Relaxed point defects in KCuHfSe3 (P21/m)

Each is one defect in a periodic cell, named by the atoms that it adds and removes. Nearby atoms may have rearranged, and its site needn't be the most stable one. Unless it was free, the lattice is the bulk crystal's, which may come from another functional.

Hf in place of one Se atom (Cu8Hf9K8Se23, charge +2), loosely relaxed in r2SCAN:
48
Lattice="5.254 0 -8.8686 8.7261 -7.7677 -0.0593 -8.7261 -7.7677 0.0593" pbc="T T T"
Se 11.061 -6.8 -7.778
Se 2.356 -10.659 -7.719
Se 2.362 -2.939 -7.722
Se 6.008 -10.63 -7.639
Se -2.685 -6.794 -7.578
Se 2.312 -6.795 -7.579
Se 6.011 -2.965 -7.647
Hf 4.144 -12.63 -7.457
Hf 4.149 -0.966 -7.467
Hf 4.142 -4.864 -7.35
Hf 4.134 -8.732 -7.348
Se 6.055 -6.8 -7.275
K -0.193 -8.785 -6.801
K -0.192 -4.8 -6.803
K 8.599 -8.8 -6.56
K 8.601 -4.786 -6.565
Cu 2.963 -14.571 -5.377
Cu 2.955 -2.889 -5.353
Cu 2.935 -10.697 -5.345
Cu 2.593 -6.798 -5.079
Se 4.379 -12.628 -4.875
Se -4.322 -8.736 -4.825
Se 4.284 -8.712 -4.819
Se 4.289 -4.891 -4.823
Se 9.512 -6.796 -4.159
Se 0.771 -10.468 -4.064
Se 0.798 -3.115 -4.073
Cu 2.185 -12.566 -3.65
Cu 2.215 -1.014 -3.652
Cu 2.195 -8.579 -3.48
Cu 2.195 -5.03 -3.481
Hf 0.155 -6.813 -3.295
K 5.502 -10.75 -2.435
K -3.218 -10.623 -2.393
K 5.487 -6.802 -2.41
K -3.522 -6.796 -2.158
Hf 1.011 -14.566 -1.521
Hf 1.074 -10.688 -1.483
Hf 1.082 -2.907 -1.496
Se -0.823 -12.585 -1.35
Se 7.908 -8.783 -1.417
Se -0.696 -8.547 -1.386
Se -0.682 -5.056 -1.392
Se 2.843 -12.611 -1.312
Se 3.06 -8.865 -1.182
Se -5.878 -8.747 -1.248
Se 3.07 -4.73 -1.185
Hf 1.557 -6.791 -0.914

Hf in place of one Se atom (Cu8Hf9K8Se23, charge +4), relaxed in r2SCAN:
48
Lattice="5.254 0 -8.8686 8.7261 -7.7677 -0.0593 -8.7261 -7.7677 0.0593" pbc="T T T"
Hf 7.114 -12.622 -8.869
Se 2.487 -10.655 -7.784
Se 11.212 -6.82 -7.843
Se 6.099 -6.781 -7.697
Se 2.348 -6.739 -7.685
Se 2.349 -2.972 -7.689
Se 6.101 -2.921 -7.694
Se 6.274 -10.608 -7.645
Se -2.461 -6.88 -7.595
Hf 4.155 -8.57 -7.476
Hf 4.248 -4.85 -7.453
Hf 4.15 -1.137 -7.475
Hf 4.1 -12.621 -7.364
K 8.609 -4.854 -6.703
K 8.678 -8.658 -6.601
K -0.05 -8.824 -6.532
Cu 3.151 -14.637 -5.457
Cu 3.154 -10.604 -5.46
Cu 3.114 -6.784 -5.384
Cu 3.105 -2.928 -5.384
Se 4.369 -12.623 -4.857
Se -4.171 -8.755 -4.874
Se 4.571 -8.724 -4.939
K -1.229 -4.872 -4.921
Se 4.528 -4.855 -4.9
Se 9.807 -6.656 -4.167
Se 1.085 -10.822 -4.114
Se 0.991 -6.866 -4.135
Se 0.977 -2.857 -4.138
Cu 2.44 -8.766 -3.656
Cu 2.35 -4.857 -3.653
Cu 2.409 -0.955 -3.66
Cu 2.053 -12.626 -2.634
K -3.213 -10.714 -2.371
K 5.507 -6.764 -2.43
K 5.172 -10.737 -2.25
K -3.557 -6.747 -2.18
Hf 0.95 -15.064 -1.688
Hf 0.96 -10.185 -1.695
Hf 1.112 -6.66 -1.574
Hf 1.108 -3.059 -1.573
Se 7.783 -8.918 -1.48
Se -0.937 -8.56 -1.419
Se -0.849 -4.86 -1.427
Se 2.929 -8.63 -1.255
Se 2.971 -4.855 -1.286
Se -0.455 -12.626 -1.197
Se -5.805 -8.849 -1.199

Hf in place of one Se atom (Cu8Hf9K8Se23, charge +6), relaxed in r2SCAN:
48
Lattice="5.254 0 -8.8686 8.7261 -7.7677 -0.0593 -8.7261 -7.7677 0.0593" pbc="T T T"
Se 2.258 -10.604 -7.665
Se 5.943 -10.544 -7.74
Se 5.974 -6.782 -7.668
Se 5.99 -3.075 -7.703
Se 2.295 -2.889 -7.698
Se 2.255 -6.785 -7.564
Se 11.381 -6.838 -7.594
Hf 4.038 -12.36 -7.446
Hf 4.093 -8.671 -7.354
Hf 4.075 -4.889 -7.417
Hf 4.168 -1.177 -7.404
K -0.286 -8.858 -6.728
K 8.494 -8.687 -6.673
K 8.539 -4.914 -6.685
K -0.338 -4.758 -6.736
Cu 2.706 -3.194 -5.39
Cu 3 -10.648 -5.327
Cu 3.079 -6.76 -5.317
Cu 3.469 -14.636 -5.247
Se -3.21 -8.229 -4.965
Se 4.644 -12.505 -4.895
Se 4.387 -4.797 -4.866
Se 4.429 -8.687 -4.843
Se 9.84 -6.786 -4.325
Se 0.874 -6.846 -4.2
Se 0.809 -10.737 -4.147
Se 0.686 -2.954 -4.132
Cu 2.437 -12.562 -3.649
Cu 2.273 -8.853 -3.634
Cu 2.22 -4.848 -3.588
Cu 2.032 -1.086 -3.597
Hf -1.453 -6.954 -3.465
K -3.352 -10.683 -2.408
K 5.39 -10.591 -2.342
K 5.369 -6.793 -2.272
Hf 1.025 -14.537 -1.778
Hf 0.973 -10.722 -1.597
Se -1.004 -8.63 -1.554
K -3.866 -6.799 -1.625
Se -1.038 -5.036 -1.604
Hf 0.957 -2.935 -1.542
Hf 1.136 -6.81 -1.386
Se 2.792 -8.769 -1.292
Se 2.801 -4.843 -1.28
Se -0.832 -12.718 -1.249
Se 2.723 -12.593 -1.215
Se -6.023 -8.805 -1.22
Se 7.919 -8.651 -1.213

Hf in place of one Se atom (Cu8Hf9K8Se23, charge -2), loosely relaxed in r2SCAN:
48
Lattice="5.254 0 -8.8686 8.7261 -7.7677 -0.0593 -8.7261 -7.7677 0.0593" pbc="T T T"
Se 11.102 -6.809 -7.771
Se 2.384 -10.646 -7.721
Se 2.396 -2.952 -7.705
Se 6.066 -10.646 -7.62
Se -2.676 -6.798 -7.605
Se 6.079 -2.951 -7.625
Hf 4.171 -12.589 -7.497
Se 2.333 -6.801 -7.537
Hf 4.177 -1.017 -7.498
Hf 4.227 -8.678 -7.37
Se 6.143 -6.802 -7.384
Hf 4.238 -4.929 -7.39
K -0.141 -4.838 -6.773
K -0.146 -8.752 -6.724
K 8.635 -8.792 -6.633
K 8.635 -4.813 -6.646
Cu 2.993 -14.573 -5.377
Cu 2.97 -10.713 -5.373
Cu 3 -2.878 -5.359
Cu 2.547 -6.81 -5.054
Se 4.426 -12.636 -4.894
Se -4.275 -8.727 -4.834
Se 4.282 -8.726 -4.818
Se 4.306 -4.887 -4.833
Se 9.509 -6.802 -4.184
Se 0.816 -10.563 -4.098
Se 0.828 -3.053 -4.1
Cu 2.217 -12.61 -3.664
Cu 2.233 -0.997 -3.661
Cu 2.08 -5.111 -3.369
Cu 2.027 -8.481 -3.336
Hf 0.022 -6.784 -3.315
K 5.441 -10.722 -2.404
K -3.272 -10.637 -2.355
K 5.402 -6.8 -2.361
K -3.589 -6.79 -2.143
Hf 1.016 -14.551 -1.527
Hf 1.067 -10.422 -1.487
Hf 1.083 -3.138 -1.496
Se 7.917 -8.792 -1.404
Se -0.862 -8.583 -1.353
Se -0.843 -4.989 -1.357
Se -0.813 -12.565 -1.348
Se 2.802 -12.586 -1.312
Se -5.921 -8.759 -1.245
Hf 1.42 -6.804 -1.173
Se 3.147 -8.869 -1.073
Se 3.14 -4.727 -1.112

Hf in place of one Se atom (Cu8Hf9K8Se23, charge -4, atomic moments summing to 1.5 μB), loosely relaxed in r2SCAN:
48
Lattice="5.254 0 -8.8686 8.7261 -7.7677 -0.0593 -8.7261 -7.7677 0.0593" pbc="T T T"
Se 10.822 -6.8 -7.752
Hf 4.154 -12.859 -7.621
Se 2.356 -10.695 -7.628
Se 6.095 -10.69 -7.58
Se 2.439 -6.8 -7.638
Se 6.067 -6.795 -7.612
Se 2.352 -2.908 -7.624
Se 6.099 -2.903 -7.579
Hf 4.156 -0.734 -7.623
Hf 4.205 -8.855 -7.449
Hf 4.205 -4.736 -7.447
K 0.021 -8.814 -6.689
K 0.012 -4.783 -6.688
K 8.544 -8.709 -6.473
K 8.547 -4.883 -6.478
Hf -2.821 -6.805 -6.391
Cu 2.939 -14.554 -5.335
Cu 3.019 -10.645 -5.298
Cu 3.059 -6.794 -5.302
Cu 3.042 -2.939 -5.296
Se 4.598 -12.653 -4.87
Se -4.158 -8.7 -4.807
Se 4.492 -8.749 -4.823
Se 4.493 -4.848 -4.823
Se 0.799 -6.8 -4.075
Se 0.876 -10.67 -4.031
Se 9.661 -6.787 -3.958
Se 0.881 -2.918 -4.034
Cu 2.358 -12.587 -3.6
Cu 2.268 -8.694 -3.574
Cu 2.268 -4.904 -3.577
Cu 2.337 -0.995 -3.584
K 5.346 -6.797 -2.253
K -3.402 -10.655 -2.16
K 5.325 -10.7 -2.228
K -3.419 -6.796 -2.16
Se 7.841 -8.742 -1.478
Hf 1.041 -6.798 -1.458
Se -0.882 -12.623 -1.417
Hf 1.063 -10.802 -1.397
Hf 1.06 -2.796 -1.401
Se -0.841 -8.751 -1.324
Se -0.845 -4.843 -1.327
Se 2.866 -12.646 -1.172
Se 2.854 -8.733 -1.23
Se 2.856 -4.86 -1.232
Se -5.864 -8.707 -1.111
Hf 0.887 -14.567 -0.632

Hf in place of one Se atom (Cu8Hf9K8Se23, charge +3, atomic moments summing to 0.8 μB), relaxed in r2SCAN:
48
Lattice="5.254 0 -8.8686 8.7261 -7.7677 -0.0593 -8.7261 -7.7677 0.0593" pbc="T T T"
Se 2.467 -10.662 -7.769
Se 11.195 -6.813 -7.827
Se 6.095 -6.781 -7.7
Se 2.345 -6.744 -7.684
Se 2.348 -2.966 -7.686
Se 6.094 -2.924 -7.698
Se 6.25 -10.64 -7.604
Se -2.474 -6.843 -7.551
Hf 4.16 -8.594 -7.489
Hf 4.24 -4.851 -7.459
Hf 4.157 -1.11 -7.487
Hf 4.111 -12.618 -7.363
K 8.605 -4.854 -6.7
K 8.659 -8.672 -6.612
K -0.069 -8.807 -6.545
Cu 3.143 -14.641 -5.444
Cu 3.142 -10.6 -5.448
Cu 3.117 -6.787 -5.387
Cu 3.111 -2.927 -5.386
Se -4.16 -8.756 -4.877
Se 4.578 -8.724 -4.94
K -1.241 -4.873 -4.934
Se 4.538 -4.856 -4.905
Se 4.355 -12.622 -4.839
Se 9.776 -6.693 -4.184
Se 1.049 -10.789 -4.13
Se 0.99 -6.857 -4.14
Se 0.975 -2.864 -4.144
Cu 2.357 -4.855 -3.651
Cu 2.415 -0.961 -3.653
Cu 2.438 -8.765 -3.649
Cu 2.099 -12.626 -2.71
K -3.215 -10.712 -2.362
K 5.507 -6.769 -2.419
K 5.206 -10.716 -2.264
K -3.526 -6.765 -2.193
Hf 0.968 -14.984 -1.674
Hf 0.964 -10.268 -1.68
Hf 1.108 -6.687 -1.582
Hf 1.105 -3.033 -1.582
Se 7.802 -8.902 -1.448
Se -0.922 -8.575 -1.392
Se -0.847 -4.857 -1.425
Se 2.922 -8.652 -1.256
Se 2.96 -4.856 -1.29
Se -0.479 -12.624 -1.198
Se -5.805 -8.833 -1.2
Hf 1.925 -12.622 -0.028

Hf in place of one Se atom (Cu8Hf9K8Se23, charge +1, atomic moments summing to 0.8 μB), loosely relaxed in r2SCAN:
48
Lattice="5.254 0 -8.8686 8.7261 -7.7677 -0.0593 -8.7261 -7.7677 0.0593" pbc="T T T"
Se 11.058 -6.802 -7.775
Se 2.362 -10.654 -7.721
Se 2.368 -2.943 -7.717
Se 6.013 -10.644 -7.629
Se -2.688 -6.795 -7.58
Se 2.316 -6.794 -7.551
Se 6.022 -2.949 -7.636
Hf 4.138 -12.622 -7.46
Hf 4.144 -0.973 -7.466
Hf 4.166 -8.714 -7.355
Hf 4.178 -4.878 -7.367
Se 6.077 -6.799 -7.347
K -0.181 -8.786 -6.788
K -0.181 -4.8 -6.802
K 8.591 -8.797 -6.581
K 8.591 -4.799 -6.586
Cu 2.962 -14.573 -5.376
Cu 2.947 -10.706 -5.355
Cu 2.965 -2.891 -5.356
Cu 2.615 -6.798 -5.063
Se 4.385 -12.638 -4.874
Se -4.317 -8.732 -4.822
Se 4.284 -8.727 -4.815
Se 4.303 -4.881 -4.827
Se 9.508 -6.798 -4.162
Se 0.784 -10.495 -4.068
Se 0.805 -3.098 -4.071
Cu 2.185 -12.57 -3.65
Cu 2.213 -1.013 -3.65
Cu 2.175 -8.552 -3.421
Hf 0.143 -6.792 -3.357
Cu 2.195 -5.044 -3.429
K 5.486 -10.744 -2.428
K -3.229 -10.628 -2.384
K 5.453 -6.802 -2.402
K -3.516 -6.796 -2.14
Hf 1.004 -14.566 -1.521
Hf 1.081 -10.656 -1.486
Hf 1.09 -2.933 -1.493
Se 7.904 -8.781 -1.407
Se -0.726 -8.563 -1.378
Se -0.716 -5.026 -1.378
Se -0.825 -12.587 -1.342
Se 2.835 -12.622 -1.311
Se -5.885 -8.736 -1.246
Se 3.069 -8.894 -1.14
Hf 1.514 -6.798 -1.056
Se 3.073 -4.705 -1.148

Hf in place of one Se atom (Cu8Hf9K8Se23, charge -1, atomic moments summing to 0.7 μB), loosely relaxed in r2SCAN:
48
Lattice="5.254 0 -8.8686 8.7261 -7.7677 -0.0593 -8.7261 -7.7677 0.0593" pbc="T T T"
Se 11.086 -6.806 -7.769
Se 2.379 -10.657 -7.719
Se 2.392 -2.94 -7.708
Se 6.038 -10.642 -7.617
Se -2.671 -6.794 -7.59
Se 2.331 -6.794 -7.554
Se 6.055 -2.952 -7.626
Hf 4.161 -12.608 -7.485
Hf 4.173 -0.991 -7.485
Hf 4.198 -8.695 -7.366
Se 6.103 -6.804 -7.402
Hf 4.216 -4.9 -7.382
K -0.149 -4.816 -6.782
K -0.153 -8.769 -6.74
K 8.612 -8.786 -6.614
K 8.614 -4.827 -6.632
Cu 2.988 -14.573 -5.372
Cu 2.97 -10.721 -5.371
Cu 3 -2.879 -5.36
Cu 2.557 -6.81 -5.065
Se 4.425 -12.639 -4.889
Se -4.279 -8.727 -4.827
Se 4.262 -8.721 -4.815
Se 4.289 -4.894 -4.828
Se 9.518 -6.801 -4.174
Se 0.807 -10.57 -4.095
Se 0.825 -3.049 -4.095
Cu 2.222 -12.606 -3.656
Cu 2.235 -0.998 -3.655
Cu 2.108 -5.096 -3.381
Cu 2.057 -8.503 -3.349
Hf 0.054 -6.786 -3.33
K 5.45 -10.725 -2.409
K -3.256 -10.639 -2.363
K 5.418 -6.8 -2.366
K -3.564 -6.786 -2.134
Hf 1.018 -14.557 -1.523
Hf 1.078 -10.494 -1.498
Hf 1.092 -3.06 -1.505
Se 7.917 -8.784 -1.403
Se -0.824 -8.585 -1.36
Se -0.8 -4.99 -1.362
Se -0.813 -12.577 -1.34
Se 2.812 -12.595 -1.303
Se -5.903 -8.748 -1.242
Hf 1.457 -6.806 -1.188
Se 3.122 -8.891 -1.076
Se 3.113 -4.703 -1.117

Hf in place of one Se atom (Cu8Hf9K8Se23, charge -3, atomic moments summing to 0.8 μB), loosely relaxed in r2SCAN:
48
Lattice="5.254 0 -8.8686 8.7261 -7.7677 -0.0593 -8.7261 -7.7677 0.0593" pbc="T T T"
Se 2.333 -10.689 -7.65
Se 10.793 -6.827 -7.71
Hf 4.086 -12.862 -7.614
Se 6.078 -10.723 -7.587
Se 2.448 -6.801 -7.646
Se 6.06 -6.804 -7.617
Se 2.367 -2.9 -7.641
Se 6.104 -2.902 -7.589
Hf 4.128 -0.747 -7.592
Hf 4.206 -8.864 -7.448
Hf 4.217 -4.737 -7.442
K 0.01 -8.806 -6.676
K 0.073 -4.769 -6.686
K 8.522 -4.885 -6.461
K 8.495 -8.72 -6.445
Hf -2.785 -6.732 -6.411
Cu 2.908 -14.578 -5.3
Cu 3.015 -10.671 -5.321
Cu 3.055 -6.795 -5.303
Cu 3.057 -2.896 -5.307
Se 4.56 -12.676 -4.877
Se 4.477 -8.766 -4.829
Se -4.118 -8.663 -4.841
Se 4.482 -4.833 -4.825
Se 0.8 -6.802 -4.076
Se 0.877 -10.677 -4.035
Se 0.902 -2.909 -4.035
Se 9.631 -6.794 -3.917
Cu 2.337 -12.603 -3.584
Cu 2.264 -8.702 -3.571
Cu 2.268 -4.902 -3.575
Cu 2.333 -0.978 -3.578
K 5.365 -6.806 -2.279
K 5.335 -10.701 -2.242
K -3.379 -10.645 -2.195
K -3.412 -6.79 -2.155
Hf 1.043 -6.795 -1.461
Se -0.872 -12.624 -1.392
Hf 1.074 -10.758 -1.415
Se 7.87 -8.751 -1.434
Hf 1.086 -2.839 -1.409
Se -0.833 -8.754 -1.329
Se -0.831 -4.838 -1.333
Se 2.856 -12.638 -1.164
Se 2.864 -8.733 -1.229
Se 2.875 -4.872 -1.233
Se -5.864 -8.705 -1.106
Hf 0.91 -14.563 -0.672

Hf in place of one K atom (Cu8Hf9K7Se24, charge +3), loosely relaxed in r2SCAN:
48
Lattice="5.254 0 -8.8686 8.7261 -7.7677 -0.0593 -8.7261 -7.7677 0.0593" pbc="T T T"
Se 11.093 -6.798 -7.865
Se 2.387 -10.648 -7.616
Se 2.43 -6.798 -7.607
Se 2.395 -2.938 -7.624
Hf 4.15 -12.54 -7.47
Se 6.099 -10.726 -7.537
Se 6.147 -6.798 -7.511
Se 6.097 -2.865 -7.539
Hf 4.156 -1.047 -7.469
Se -2.659 -6.79 -7.362
Hf 4.248 -8.683 -7.347
Hf 4.245 -4.908 -7.344
K 8.588 -8.763 -6.554
K 8.588 -4.828 -6.561
K -0.081 -8.695 -6.516
K -0.075 -4.89 -6.523
Cu 3.005 -14.568 -5.606
Cu 2.977 -10.603 -5.276
Cu 3.067 -6.8 -5.264
Cu 2.97 -2.989 -5.28
Se 4.358 -12.689 -4.76
Se 4.493 -8.774 -4.771
Se 4.483 -4.819 -4.769
Se -4.358 -8.669 -4.699
Se 0.749 -10.558 -3.983
Se 0.893 -6.796 -3.989
Se 0.745 -3.032 -3.979
Se 9.853 -6.798 -3.936
Cu 2.209 -12.279 -3.505
Cu 2.328 -8.714 -3.494
Cu 2.317 -4.878 -3.497
Cu 2.21 -1.315 -3.511
Hf -5.141 -6.801 -2.944
K 5.406 -6.8 -2.357
K 5.488 -10.765 -2.292
K -3.242 -10.6 -2.231
Hf 1.028 -10.502 -1.384
Hf 1.137 -6.797 -1.426
Hf 1.027 -3.099 -1.38
Se -0.796 -12.606 -1.287
Se 7.935 -8.763 -1.341
Se 2.95 -12.7 -1.21
Se 2.948 -8.759 -1.151
Se -0.799 -8.673 -1.236
Se -0.8 -4.917 -1.23
Se 2.949 -4.831 -1.156
Hf 0.878 -14.563 -1.1
Se -5.769 -8.655 -1.149

Hf in place of one K atom (Cu8Hf9K7Se24, charge +2, atomic moments summing to 0.7 μB), relaxed in r2SCAN:
48
Lattice="5.254 0 -8.8686 8.7261 -7.7677 -0.0593 -8.7261 -7.7677 0.0593" pbc="T T T"
Se 11.092 -6.798 -7.863
Se 2.394 -10.662 -7.597
Se 2.426 -6.798 -7.589
Se 2.396 -2.929 -7.606
Hf 4.192 -12.582 -7.509
Se 6.102 -10.72 -7.512
Se 6.133 -6.794 -7.5
Se 6.101 -2.874 -7.511
Hf 4.194 -1.009 -7.508
Se -2.649 -6.794 -7.388
Hf 4.236 -8.701 -7.34
Hf 4.232 -4.887 -7.339
K 8.593 -8.765 -6.571
K 8.593 -4.826 -6.573
K -0.099 -8.69 -6.516
K -0.097 -4.898 -6.521
Cu 3.027 -14.567 -5.608
Cu 2.99 -10.604 -5.262
Cu 2.987 -2.988 -5.271
Cu 3.065 -6.799 -5.249
Se 4.353 -12.687 -4.754
Se 4.494 -8.769 -4.759
Se 4.487 -4.825 -4.759
Se -4.364 -8.674 -4.696
Se 0.736 -10.558 -3.981
Se 0.881 -6.795 -3.982
Se 9.815 -6.795 -4.006
Se 0.733 -3.029 -3.983
Cu 2.198 -12.279 -3.499
Cu 2.315 -8.716 -3.491
Cu 2.304 -4.872 -3.493
Cu 2.201 -1.314 -3.505
Hf -5.174 -6.8 -2.901
K 5.486 -10.762 -2.283
K 5.415 -6.798 -2.331
K -3.242 -10.605 -2.222
Hf 1.02 -10.535 -1.378
Se 7.927 -8.763 -1.36
Hf 1.125 -6.799 -1.414
Hf 1.017 -3.06 -1.378
Se -0.8 -12.597 -1.301
Hf 1.016 -14.561 -1.246
Se 2.965 -12.632 -1.192
Se -0.811 -8.676 -1.229
Se -0.809 -4.923 -1.227
Se 2.933 -4.841 -1.153
Se 2.936 -8.75 -1.149
Se -5.76 -8.726 -1.132

Hf in place of one Cu atom (Cu7Hf9K8Se24, charge +3), relaxed in r2SCAN:
48
Lattice="5.254 0 -8.8686 8.7261 -7.7677 -0.0593 -8.7261 -7.7677 0.0593" pbc="T T T"
Se 2.345 -10.651 -7.671
Se 2.36 -6.786 -7.665
Se 11.074 -6.825 -7.732
Se 2.36 -2.923 -7.668
Hf 4.082 -12.619 -7.612
Se 6.068 -6.799 -7.602
Se 6.07 -2.905 -7.6
Se 6.057 -10.717 -7.486
Hf 4.171 -8.66 -7.41
Se -2.669 -6.757 -7.425
Hf 4.203 -4.851 -7.411
Hf 4.168 -1.047 -7.409
K 8.491 -4.849 -6.727
K 8.553 -8.763 -6.634
K -0.175 -8.704 -6.566
K -0.105 -4.85 -6.501
Cu 3.027 -14.695 -5.356
Cu 3.031 -10.554 -5.357
Cu 3.018 -6.783 -5.33
Cu 3.013 -2.928 -5.332
Se 4.394 -12.623 -4.891
Se -4.241 -8.763 -4.785
Se 4.486 -8.718 -4.844
Se 4.454 -4.855 -4.843
Se 9.559 -6.875 -4.084
Se 0.834 -10.6 -4.021
Se 0.848 -6.808 -4.05
Se 0.846 -2.893 -4.048
Hf 2.222 -12.623 -3.614
Cu 2.276 -4.85 -3.588
Cu 2.348 -8.66 -3.543
Cu 2.343 -1.04 -3.546
K -3.326 -10.695 -2.286
K 5.452 -10.664 -2.29
K 5.398 -6.786 -2.343
K -3.278 -6.818 -2.227
Hf 1.099 -6.731 -1.483
Hf 1.098 -2.982 -1.481
Se -0.797 -12.623 -1.354
Se 7.871 -8.783 -1.389
Se -0.857 -8.693 -1.332
Se -0.81 -4.857 -1.313
Hf 0.951 -14.775 -1.188
Se 2.838 -12.623 -1.198
Hf 0.947 -10.469 -1.191
Se 2.888 -8.73 -1.183
Se 2.93 -4.855 -1.241
Se -5.838 -8.748 -1.126

Hf in place of one Cu atom (Cu7Hf9K8Se24, charge +2, atomic moments summing to 0.7 μB), loosely relaxed in r2SCAN:
48
Lattice="5.254 0 -8.8686 8.7261 -7.7677 -0.0593 -8.7261 -7.7677 0.0593" pbc="T T T"
Se 11.07 -6.819 -7.764
Se 2.355 -10.668 -7.664
Se 2.361 -6.785 -7.654
Se 2.363 -2.93 -7.654
Hf 4.128 -12.647 -7.604
Se 6.068 -6.801 -7.589
Se 6.08 -2.91 -7.586
Se 6.048 -10.706 -7.465
Se -2.683 -6.769 -7.469
Hf 4.166 -8.679 -7.405
Hf 4.197 -4.844 -7.403
Hf 4.185 -1.02 -7.437
K 8.564 -8.781 -6.67
K 8.515 -4.859 -6.736
K -0.177 -8.702 -6.573
K -0.131 -4.86 -6.506
Cu 2.968 -14.704 -5.378
Cu 2.996 -10.578 -5.334
Cu 3.015 -6.786 -5.319
Cu 3.013 -2.933 -5.322
Se 4.341 -12.651 -4.852
Se -4.264 -8.752 -4.787
Se 4.468 -8.735 -4.833
Se 4.454 -4.861 -4.832
Se 9.461 -6.932 -4.158
Se 0.82 -10.626 -3.995
Se 0.835 -6.807 -4.042
Se 0.83 -2.908 -4.049
Hf 2.153 -12.698 -3.551
Cu 2.267 -4.851 -3.581
Cu 2.318 -1.038 -3.564
Cu 2.33 -8.665 -3.544
K -3.309 -10.685 -2.295
K 5.464 -10.656 -2.277
K 5.443 -6.792 -2.35
K -3.278 -6.815 -2.224
Hf 1.094 -6.729 -1.469
Hf 1.081 -2.936 -1.473
Se -0.783 -12.591 -1.362
Se 7.907 -8.763 -1.361
Hf 1.071 -14.671 -1.338
Se -0.838 -8.69 -1.307
Se -0.806 -4.853 -1.3
Hf 1.005 -10.476 -1.198
Se -5.802 -8.751 -1.157
Se 2.912 -8.702 -1.192
Se 2.92 -4.845 -1.241
Se 2.876 -12.544 -1.117

One K vacancy (Cu18Hf18K17Se54, charge -1), relaxed in r2SCAN:
107
Lattice="-8.7261 11.6515 0.0593 12.1982 0 8.7499 5.254 11.6515 -8.8686" pbc="T T T"
Se 2.362 16.516 -7.653
Se 6.062 12.622 -7.59
Se -2.661 20.396 -7.522
Hf 4.168 10.686 -7.384
Hf 4.171 14.559 -7.381
K -0.149 14.574 -6.574
K -0.155 18.461 -6.565
K -0.177 22.337 -6.53
Cu 2.995 8.765 -5.307
Cu 2.96 12.631 -5.332
Cu 2.985 16.479 -5.302
Cu 3.017 20.371 -5.286
Se 4.404 10.716 -4.83
Se 4.406 14.536 -4.827
Se 4.441 18.416 -4.813
Se -4.289 18.473 -4.755
Se 0.792 8.74 -4.056
Se 0.774 12.633 -4.059
Se 9.566 12.619 -4.099
Se 0.79 16.517 -4.051
Se 0.821 20.391 -4.038
Cu 2.243 6.813 -3.577
Cu 2.219 10.701 -3.583
Cu 10.994 10.672 -3.621
Cu 2.226 14.565 -3.565
Cu 2.249 18.44 -3.562
K 5.414 8.921 -2.303
K 5.416 16.321 -2.295
K 5.412 20.35 -2.3
K -3.326 12.627 -2.242
K -3.318 16.546 -2.242
Hf 1.06 4.863 -1.473
Hf 1.06 8.766 -1.479
Hf 9.789 8.751 -1.513
Hf 1.062 12.629 -1.487
Hf 9.789 12.612 -1.52
Hf 1.058 16.496 -1.475
Hf 9.785 16.471 -1.516
Se -0.824 6.798 -1.283
Se 7.898 6.811 -1.346
Se -0.843 10.683 -1.282
Se 7.934 10.695 -1.328
Se 11.636 10.674 -1.278
Se 7.933 14.538 -1.326
Se -0.847 14.568 -1.286
Se 11.633 14.558 -1.281
Se 7.903 18.428 -1.347
Se 2.876 6.812 -1.233
Se -5.854 10.675 -1.158
Se 2.852 10.697 -1.243
Se -5.85 14.565 -1.161
Se 2.851 14.557 -1.233
Se 2.882 18.434 -1.223
Se 14.564 8.727 1.094
Se 14.548 12.625 1.07
Se 5.839 4.856 1.167
Se -2.884 8.74 1.241
Se 5.851 8.748 1.168
Se -2.89 12.62 1.241
Se 5.869 12.623 1.173
Se 5.857 16.497 1.174
Se 9.558 16.513 1.248
Se 0.815 4.849 1.288
Se 0.816 8.74 1.288
Se 9.559 8.731 1.25
Se 0.816 12.624 1.28
Se 9.578 12.621 1.256
Se 0.812 16.505 1.286
Hf 7.664 6.804 1.407
Hf 7.676 10.697 1.412
Hf 7.678 14.55 1.415
Hf 7.665 18.447 1.418
Hf -1.064 6.791 1.48
Hf -1.063 10.681 1.476
Hf -1.068 14.562 1.467
K 3.314 6.792 2.238
K 12.049 6.785 2.172
K 3.33 10.688 2.22
K 12.052 10.674 2.179
K 3.328 14.558 2.216
K 3.296 2.899 2.27
Cu 6.48 4.853 3.503
Cu 6.485 8.733 3.509
Cu 6.497 12.609 3.516
Cu 6.489 16.506 3.52
Cu -2.238 12.621 3.582
Se 7.933 2.915 3.983
Se 7.918 6.792 3.989
Se 7.928 10.668 4.001
Se 7.93 14.568 4.002
Se -0.797 10.67 4.051
Se 13.015 4.854 4.698
Se 4.292 4.842 4.767
Se 4.286 8.728 4.756
Se 4.297 12.618 4.754
Cu 5.752 2.911 5.239
Cu 5.727 6.784 5.244
Cu 5.725 10.665 5.248
Cu 5.732 14.565 5.241
K 8.893 0.966 6.494
K 8.88 4.854 6.511
K 8.876 8.732 6.518
Hf 4.526 8.725 7.337
Hf 4.523 12.62 7.334
Se 11.378 2.917 7.455
Se 2.647 10.672 7.512
Se 6.35 6.789 7.589
